Relaxed structures: Ca3CuN2O

Films of Ca3CuN2O with (110) faces were cut to different thicknesses. Each has the bulk's composition, and bare surfaces. Indices refer to the conventional cell of the ordered crystal (P4/mmm). The in-plane lattice was held at the bulk's, and all atoms relaxed.

Ca3CuN2O (P4/mmm), relaxed in r2SCAN+rVV10:
{"group": "P4/mmm", "cell": {"a": 3.478, "c": 8.509}, "sites": [["Ca", "1a", 0, 0, 0], ["Ca", "2h", 0.5, 0.5, 0.2736], ["Cu", "1b", 0, 0, 0.5], ["N", "2g", 0, 0, 0.2894], ["O", "1c", 0.5, 0.5, 0]]}

The (110) surface of Ca3CuN2O (P4/mmm), 4.9 Å film, relaxed in r2SCAN:
14
Lattice="8.5305 0 0 0 4.938 0 0 0 15.4506" pbc="T T F"
Ca 2.283 0 6.507
Ca 6.248 0 6.507
Ca 0 2.469 6.525
N 2.468 2.469 6.538
Cu 4.265 2.469 6.454
N 6.062 2.469 6.538
O 0 0 6.617
O 0 2.469 8.833
Ca 0 0 8.925
N 2.468 0 8.913
N 6.062 0 8.913
Ca 2.283 2.469 8.943
Ca 6.248 2.469 8.943
Cu 4.265 0 8.997

The (110) surface of Ca3CuN2O (P4/mmm), 4.9 Å film, relaxed in PBEsol:
14
Lattice="8.4792 0 0 0 4.9009 0 0 0 15.4506" pbc="T T F"
Ca 2.268 0 6.513
Ca 6.211 0 6.513
Ca 0 2.45 6.539
Cu 4.24 2.45 6.492
O 0 0 6.618
N 2.444 2.45 6.555
N 6.035 2.45 6.555
O 0 2.45 8.832
Ca 0 0 8.912
N 2.444 0 8.896
N 6.035 0 8.896
Ca 2.268 2.45 8.938
Ca 6.211 2.45 8.938
Cu 4.24 0 8.958

The (110) surface of Ca3CuN2O (P4/mmm), 4.9 Å film, relaxed in r2SCAN+rVV10:
14
Lattice="8.5089 0 0 0 4.9192 0 0 0 15.4506" pbc="T T F"
Ca 2.279 0 6.506
Ca 6.23 0 6.506
Ca 0 2.46 6.526
N 2.46 2.46 6.541
Cu 4.254 2.46 6.462
N 6.049 2.46 6.541
O 0 0 6.618
O 0 2.46 8.832
Ca 0 0 8.925
N 2.46 0 8.91
N 6.049 0 8.91
Ca 2.279 2.46 8.944
Ca 6.23 2.46 8.944
Cu 4.254 0 8.988

The (110) surface of Ca3CuN2O (P4/mmm), 7.4 Å film, relaxed in r2SCAN:
21
Lattice="8.5305 0 0 0 4.938 0 0 0 17.9012" pbc="T T F"
Cu 4.265 2.469 6.418
Ca 2.273 0 6.511
Ca 6.258 0 6.511
N 2.474 2.469 6.505
N 6.057 2.469 6.505
O 0 0 6.594
Ca 0 2.469 6.578
Ca 0 0 8.951
N 2.459 0 8.951
Cu 4.265 0 8.951
N 6.072 0 8.951
O 0 2.469 8.951
Ca 2.373 2.469 8.951
Ca 6.157 2.469 8.951
O 0 0 11.307
Ca 0 2.469 11.323
Ca 2.273 0 11.391
Ca 6.258 0 11.391
N 2.474 2.469 11.396
N 6.057 2.469 11.396
Cu 4.265 2.469 11.483

The (110) surface of Ca3CuN2O (P4/mmm), 7.4 Å film, relaxed in PBEsol:
21
Lattice="8.4792 0 0 0 4.9009 0 0 0 17.9012" pbc="T T F"
Ca 2.258 0 6.529
Ca 6.221 0 6.529
N 2.451 2.45 6.527
Cu 4.24 2.45 6.453
N 6.028 2.45 6.527
O 0 0 6.604
Ca 0 2.45 6.597
Ca 0 0 8.951
N 2.435 0 8.951
Cu 4.24 0 8.951
N 6.044 0 8.951
O 0 2.45 8.951
Ca 2.361 2.45 8.951
Ca 6.119 2.45 8.951
O 0 0 11.297
Ca 0 2.45 11.304
Ca 2.258 0 11.372
Ca 6.221 0 11.372
N 2.451 2.45 11.374
Cu 4.24 2.45 11.448
N 6.028 2.45 11.374

The (110) surface of Ca3CuN2O (P4/mmm), 7.4 Å film, relaxed in r2SCAN+rVV10:
21
Lattice="8.5089 0 0 0 4.9192 0 0 0 17.9012" pbc="T T F"
Cu 4.254 2.46 6.428
Ca 2.269 0 6.513
Ca 6.24 0 6.513
N 2.465 2.46 6.51
N 6.044 2.46 6.51
O 0 0 6.598
Ca 0 2.46 6.58
Ca 0 0 8.951
N 2.451 0 8.951
Cu 4.254 0 8.951
N 6.058 0 8.951
O 0 2.46 8.951
Ca 2.368 2.46 8.951
Ca 6.141 2.46 8.951
O 0 0 11.303
Ca 0 2.46 11.321
Ca 2.269 0 11.389
Ca 6.24 0 11.389
N 2.465 2.46 11.391
N 6.044 2.46 11.391
Cu 4.254 2.46 11.473

The (110) surface of Ca3CuN2O (P4/mmm), 9.8 Å film, relaxed in r2SCAN:
28
Lattice="8.5305 0 0 0 4.938 0 0 0 20.3518" pbc="T T F"
Cu 4.265 2.469 6.409
Ca 2.265 0 6.493
Ca 6.266 0 6.493
N 2.475 2.469 6.493
N 6.055 2.469 6.493
O 0 0 6.607
Ca 0 2.469 6.583
N 2.464 0 8.909
Cu 4.265 0 8.913
N 6.067 0 8.909
O 0 2.469 8.934
Ca 0 0 8.976
Ca 2.36 2.469 8.957
Ca 6.17 2.469 8.957
O 0 0 11.418
Ca 2.36 0 11.395
Ca 6.17 0 11.395
Ca 0 2.469 11.376
N 2.464 2.469 11.443
Cu 4.265 2.469 11.439
N 6.067 2.469 11.443
O 0 2.469 13.745
Ca 0 0 13.769
N 2.475 0 13.859
Cu 4.265 0 13.943
N 6.055 0 13.859
Ca 2.265 2.469 13.859
Ca 6.266 2.469 13.859

The (110) surface of Ca3CuN2O (P4/mmm), 9.8 Å film, relaxed in PBEsol:
28
Lattice="8.4792 0 0 0 4.9009 0 0 0 20.3518" pbc="T T F"
Ca 2.251 0 6.519
Ca 6.229 0 6.519
N 2.452 2.45 6.527
Cu 4.24 2.45 6.459
N 6.027 2.45 6.527
O 0 0 6.625
Ca 0 2.45 6.611
N 2.441 0 8.915
Cu 4.24 0 8.915
N 6.038 0 8.915
O 0 2.45 8.942
Ca 0 0 8.983
Ca 2.346 2.45 8.967
Ca 6.133 2.45 8.967
O 0 0 11.409
Ca 2.346 0 11.384
Ca 6.133 0 11.384
Ca 0 2.45 11.369
N 2.441 2.45 11.437
Cu 4.24 2.45 11.437
N 6.038 2.45 11.437
Ca 0 0 13.741
O 0 2.45 13.727
N 2.452 0 13.825
N 6.027 0 13.825
Ca 2.251 2.45 13.833
Ca 6.229 2.45 13.833
Cu 4.24 0 13.893

The (110) surface of Ca3CuN2O (P4/mmm), 9.8 Å film, relaxed in r2SCAN+rVV10:
28
Lattice="8.5089 0 0 0 4.9192 0 0 0 20.3518" pbc="T T F"
Cu 4.254 2.46 6.425
Ca 2.261 0 6.499
Ca 6.247 0 6.499
N 2.467 2.46 6.503
N 6.042 2.46 6.503
O 0 0 6.615
Ca 0 2.46 6.589
N 2.455 0 8.913
Cu 4.254 0 8.917
N 6.054 0 8.913
O 0 2.46 8.938
Ca 0 0 8.979
Ca 2.355 2.46 8.96
Ca 6.154 2.46 8.96
O 0 0 11.414
Ca 2.355 0 11.392
Ca 6.154 0 11.392
Ca 0 2.46 11.372
N 2.455 2.46 11.439
Cu 4.254 2.46 11.435
N 6.054 2.46 11.439
O 0 2.46 13.736
Ca 0 0 13.762
N 2.467 0 13.848
N 6.042 0 13.848
Cu 4.254 0 13.927
Ca 2.261 2.46 13.853
Ca 6.247 2.46 13.853

The (110) surface of Ca3CuN2O (P4/mmm), 12.3 Å film, relaxed in r2SCAN:
35
Lattice="8.5305 0 0 0 4.938 0 0 0 22.8024" pbc="T T F"
Cu 4.265 2.469 6.395
Ca 2.264 0 6.483
Ca 6.266 0 6.483
N 2.476 2.469 6.479
N 6.055 2.469 6.479
O 0 0 6.599
Ca 0 2.469 6.576
N 2.466 0 8.898
Cu 4.265 0 8.905
N 6.065 0 8.898
O 0 2.469 8.934
Ca 2.354 2.469 8.944
Ca 6.176 2.469 8.944
Ca 0 0 8.976
O 0 0 11.401
Ca 2.347 0 11.401
Ca 6.184 0 11.401
Ca 0 2.469 11.401
N 2.467 2.469 11.401
Cu 4.265 2.469 11.401
N 6.064 2.469 11.401
Ca 0 0 13.827
N 2.466 0 13.904
Cu 4.265 0 13.897
N 6.065 0 13.904
O 0 2.469 13.868
Ca 2.354 2.469 13.859
Ca 6.176 2.469 13.859
O 0 0 16.203
Ca 0 2.469 16.226
Ca 2.264 0 16.319
Ca 6.266 0 16.319
N 2.476 2.469 16.323
N 6.055 2.469 16.323
Cu 4.265 2.469 16.407

The (110) surface of Ca3CuN2O (P4/mmm), 12.3 Å film, relaxed in PBEsol:
35
Lattice="8.4792 0 0 0 4.9009 0 0 0 22.8024" pbc="T T F"
Ca 2.25 0 6.519
Ca 6.229 0 6.519
N 2.453 2.45 6.521
Cu 4.24 2.45 6.453
N 6.027 2.45 6.521
O 0 0 6.626
Ca 0 2.45 6.613
N 2.442 0 8.914
Cu 4.24 0 8.918
N 6.037 0 8.914
Ca 0 0 8.992
O 0 2.45 8.95
Ca 2.339 2.45 8.962
Ca 6.14 2.45 8.962
O 0 0 11.401
Ca 2.333 0 11.401
Ca 6.146 0 11.401
Ca 0 2.45 11.401
N 2.445 2.45 11.401
Cu 4.24 2.45 11.401
N 6.035 2.45 11.401
Ca 0 0 13.811
Ca 2.339 2.45 13.84
Ca 6.14 2.45 13.84
N 2.442 0 13.888
Cu 4.24 0 13.884
N 6.037 0 13.888
O 0 2.45 13.852
O 0 0 16.176
Ca 0 2.45 16.19
Ca 2.25 0 16.284
Ca 6.229 0 16.284
N 2.453 2.45 16.281
Cu 4.24 2.45 16.35
N 6.027 2.45 16.281

The (110) surface of Ca3CuN2O (P4/mmm), 12.3 Å film, relaxed in r2SCAN+rVV10:
35
Lattice="8.5089 0 0 0 4.9192 0 0 0 22.8024" pbc="T T F"
Cu 4.254 2.46 6.416
Ca 2.261 0 6.493
Ca 6.248 0 6.493
N 2.467 2.46 6.494
N 6.042 2.46 6.494
O 0 0 6.612
Ca 0 2.46 6.587
N 2.457 0 8.907
Cu 4.254 0 8.914
N 6.052 0 8.907
O 0 2.46 8.943
Ca 0 0 8.984
Ca 2.349 2.46 8.951
Ca 6.16 2.46 8.951
O 0 0 11.401
Ca 2.343 0 11.401
Ca 6.166 0 11.401
Ca 0 2.46 11.401
N 2.458 2.46 11.401
Cu 4.254 2.46 11.401
N 6.051 2.46 11.401
Ca 0 0 13.819
N 2.457 0 13.895
Cu 4.254 0 13.888
N 6.052 0 13.895
O 0 2.46 13.86
Ca 2.349 2.46 13.851
Ca 6.16 2.46 13.851
O 0 0 16.19
Ca 0 2.46 16.215
Ca 2.261 0 16.309
Ca 6.248 0 16.309
N 2.467 2.46 16.308
N 6.042 2.46 16.308
Cu 4.254 2.46 16.387
